Relaxed structures: C2/c LaNbO4(22-1) on R-3m RbLuS2(0001)

1 cell of LaNbO4(22-1) on 4 of RbLuS2(0001), with [1-10] along [1-100]; the film is strained by +2.3% and −1.4% in the plane and +0.1% along its normal. The learned potential PET-MAD placed the film on the substrate, for up to three pairs of terminations. DFT then relaxed up to 6 Å on each side of the interface, with the rest of the substrate held and the rest of the film rigid, and the same atoms of each slab alone.

The interface (12 La, 12 Lu, 12 Nb, 48 O, 12 Rb and 24 S atoms), relaxed in r2SCAN+rVV10:
120
Lattice="-5.9229 -3.4196 0 3.9486 -6.8392 0 0 0 57.6" pbc="T T F"
Rb -0.021 -6.851 7.134
Rb -1.996 -3.432 7.134
S -1.984 -7.982 9.213
S 1.972 -7.978 9.203
S -3.958 -4.562 9.213
S -0.002 -4.559 9.203
Lu 1.981 -5.695 10.646
Lu 0.007 -2.275 10.646
Lu -0.024 -9.129 10.667
Lu -1.998 -5.71 10.667
S 0.003 -6.835 12.113
S 3.937 -6.844 12.114
S -1.971 -3.415 12.113
S 1.962 -3.424 12.114
Rb -1.974 -7.979 14.432
Rb -3.949 -4.559 14.432
Rb 0 -4.559 14.432
Rb -1.974 -1.14 14.432
S -1.974 -5.699 16.791
S 1.974 -5.699 16.791
S -3.949 -2.28 16.791
S 0 -2.28 16.791
Lu 0 -6.839 18.233
Lu -1.974 -3.42 18.233
Lu 1.974 -3.42 18.233
Lu 0 0 18.233
S -1.974 -7.979 19.674
S -3.949 -4.559 19.674
S 0 -4.559 19.674
S -1.974 -1.14 19.674
Rb -1.974 -5.699 22.033
Rb 1.974 -5.699 22.033
Rb -3.949 -2.28 22.033
Rb 0 -2.28 22.033
S -3.956 -6.817 24.392
S -0.017 -6.839 24.398
S 3.939 -6.828 24.4
S -2.001 -3.404 24.4
Lu 0.004 -4.537 25.826
Lu -2.008 -7.982 25.856
Lu 1.968 -7.957 25.857
Lu -3.989 -4.55 25.858
S -1.993 -5.689 27.239
S -0.03 -9.089 27.309
S 1.957 -5.68 27.27
S -0.018 -2.274 27.294
Rb -2.034 -3.507 29.349
Rb -0.039 -6.673 29.433
O -1.728 -5.24 31.672
O 0.987 -6.425 32.594
O -3.917 -6.884 32.794
O -2.077 -9.624 32.963
Nb 2.216 -5.273 33.3
La 0.069 -8.569 33.427
Nb -2.002 -5.34 33.389
La 0.254 -1.902 33.429
O -3.577 -4.231 33.756
O -0.715 -4.079 34.028
O -1.515 -7.086 34.134
O -1.859 -1.239 34.708
O 1.947 -5.134 35.139
O -4.172 -2.434 35.727
O 0.769 -2.017 35.696
O -2.314 -5.334 36.086
Nb -3.834 -4.245 36.312
La -0.037 -4.385 36.404
La -2.074 -7.794 36.497
Nb 1.794 -7.902 36.553
O 0.245 -6.841 36.908
O 3.16 -6.796 37.124
O -1.854 -2.858 37.126
O 1.86 -3.778 37.843
O -4.125 -4.141 38.131
O -1.407 -7.99 38.834
O -0.414 -5.034 38.836
O 1.468 -7.937 39.08
Nb -0.068 -6.842 39.387
La 3.755 -6.941 39.497
La -2.248 -3.565 39.561
Nb 1.576 -3.665 39.673
O 0.04 -2.568 39.981
O -3.01 -5.934 40.227
O 1.924 -5.471 40.225
O -4.239 -2.944 40.927
O -0.352 -6.726 41.215
O -1.583 -3.737 41.918
O -0.59 -0.781 41.92
O 1.292 -3.684 42.164
Nb -0.244 -2.588 42.471
La 1.525 -6.151 42.645
La -2.344 -6.108 42.581
Nb -4.523 -2.831 42.757
O -2.111 -8.573 43.065
O 0.762 -8.52 43.311
O -4.175 -4.637 43.309
O -0.467 -5.53 44.011
O -0.528 -2.473 44.299
O -2.74 -6.813 44.998
O 2.14 -6.297 45.001
O -4.831 -2.827 45.225
Nb -2.431 -8.598 45.587
La -2.511 -1.878 45.635
La -4.552 -5.272 45.725
Nb -0.732 -5.415 45.837
O -2.259 -4.335 46.041
O -0.4 -7.233 46.415
O 0.585 -4.216 46.43
O -0.625 -1.133 46.982
O -2.715 -8.41 47.425
O -3.854 -5.6 48.047
O -3.066 -2.573 48.017
O -0.96 -5.411 48.311
La -0.689 -7.922 48.717
Nb -2.562 -4.351 48.708
La 1.103 -4.318 48.682
Nb -0.887 -0.974 48.821
O 1.431 -6.876 49.18
O -0.631 -2.773 49.348
O -5.577 -3.231 49.483
O -2.768 -4.558 50.415

The strained slab of C2/c LaNbO4(22-1) alone (12 La, 12 Nb and 48 O atoms), relaxed in r2SCAN+rVV10:
72
Lattice="-5.9229 -3.4196 0 3.9486 -6.8392 0 0 0 32" pbc="T T F"
O -1.83 -5.156 6.634
O 0.953 -6.398 7.589
O 1.971 -3.456 7.714
O -2.097 -9.633 7.854
Nb 2.209 -5.258 8.241
La 0.043 -8.558 8.345
Nb -2.034 -5.323 8.337
La 0.233 -1.91 8.381
O -3.612 -4.229 8.756
O -1.557 -7.107 9.047
O -0.738 -4.067 8.985
O -1.874 -1.234 9.636
O 1.946 -5.12 10.082
O -4.18 -2.426 10.662
O 0.741 -2.011 10.655
O -2.33 -5.331 11.027
Nb -3.851 -4.243 11.236
La -0.045 -4.383 11.339
La -2.079 -7.789 11.425
Nb 1.787 -7.898 11.481
O 0.239 -6.835 11.838
O 3.154 -6.793 12.052
O -1.857 -2.849 12.059
O 1.855 -3.769 12.772
O -4.129 -4.131 13.06
O -1.412 -7.981 13.763
O -0.419 -5.025 13.764
O 1.464 -7.928 14.008
Nb -0.072 -6.833 14.315
La 3.75 -6.932 14.425
La -2.252 -3.556 14.489
Nb 1.571 -3.656 14.602
O 0.035 -2.559 14.91
O -3.015 -5.925 15.155
O 1.919 -5.462 15.154
O -4.244 -2.935 15.856
O -0.357 -6.717 16.143
O -1.588 -3.728 16.847
O -0.595 -0.772 16.848
O 1.288 -3.675 17.092
Nb -0.248 -2.579 17.399
La -2.349 -6.099 17.509
La 1.52 -6.142 17.573
Nb -4.528 -2.822 17.686
O -2.115 -8.564 17.994
O 0.757 -8.511 18.239
O -4.18 -4.628 18.238
O -0.471 -5.521 18.94
O -0.533 -2.464 19.227
O -2.745 -6.804 19.927
O 2.136 -6.288 19.93
O -4.836 -2.818 20.154
Nb -2.436 -8.589 20.515
La -2.515 -1.869 20.563
La -4.557 -5.263 20.654
Nb -0.736 -5.406 20.765
O -2.263 -4.326 20.969
O -0.405 -7.224 21.344
O 0.58 -4.207 21.358
O -0.63 -1.124 21.91
O -2.72 -8.401 22.354
O -3.071 -2.564 22.946
O -3.859 -5.591 22.975
O -0.965 -5.402 23.24
La -0.693 -7.913 23.645
Nb -2.567 -4.342 23.636
La 1.098 -4.309 23.611
Nb -0.891 -0.966 23.749
O 1.426 -6.867 24.109
O -0.636 -2.764 24.277
O -5.582 -3.222 24.412
O -2.772 -4.549 25.344
